Relaxed point defects in Mn9Co7 (Pm-3m)

Each is one defect in a periodic cell, named by the atoms that it adds and removes. Nearby atoms may have rearranged, and its site needn't be the most stable one. Unless it was free, the lattice is the bulk crystal's, which may come from another functional.

One Co vacancy (Co27Mn36, net moment 118.3 μB), relaxed in r2SCAN:
63
Lattice="5.7419 -5.7419 -5.7419 5.7419 5.7419 -5.7419 5.7419 5.7419 5.7419" pbc="T T T"
Co 8.613 0 -8.613
Mn 7.203 1.457 -7.198
Mn 10.022 1.457 -7.198
Co 11.495 2.871 -5.754
Co 5.754 -2.871 -5.73
Mn 5.742 0 -5.742
Co 8.613 -0.012 -5.73
Co 8.613 2.871 -5.742
Mn 4.285 1.457 -4.281
Mn 7.198 1.461 -4.285
Mn 10.027 1.461 -4.285
Mn 4.285 4.285 -4.281
Mn 7.198 4.281 -4.285
Mn 10.027 4.281 -4.285
Mn 12.94 4.285 -4.281
Mn 7.255 -1.513 -4.229
Co 2.871 -2.871 -2.871
Co 5.704 -2.871 -2.871
Co 2.871 0 -2.871
Co 5.754 -0.012 -2.871
Co 8.613 0.038 -2.871
Co 2.871 2.871 -2.871
Co 5.742 2.871 -2.871
Co 8.613 2.871 -2.871
Co 11.484 2.871 -2.871
Co 8.613 5.704 -2.871
Co 5.754 5.754 -2.871
Co 11.472 5.754 -2.871
Mn 1.461 -1.457 -1.457
Mn 4.281 -1.457 -1.457
Mn 7.255 -1.513 -1.513
Mn 4.285 1.457 -1.461
Mn 7.198 1.461 -1.457
Mn 10.027 1.461 -1.457
Mn 4.285 4.285 -1.461
Mn 7.198 4.281 -1.457
Mn 10.027 4.281 -1.457
Mn 12.94 4.285 -1.461
Mn 7.255 7.255 -1.513
Mn 9.97 7.255 -1.513
Mn 0 0 0
Co 2.871 0.012 0.012
Mn 5.742 0 0
Co 8.613 -0.012 -0.012
Co 2.871 2.871 -0.038
Co 5.73 2.871 0.012
Co 8.613 2.871 0
Mn 5.742 5.742 0
Co 8.613 5.754 -0.012
Co 8.613 8.613 0.038
Co 11.472 8.613 -0.012
Mn 1.513 1.513 1.513
Mn 4.229 1.513 1.513
Mn 7.203 1.457 1.457
Mn 10.022 1.457 1.457
Mn 4.229 4.229 1.513
Mn 7.203 4.285 1.457
Mn 10.022 4.285 1.457
Mn 7.198 7.198 1.461
Co 5.78 2.871 2.871
Co 5.73 5.73 2.871
Mn 4.229 4.229 4.229
Mn 7.198 7.198 4.281
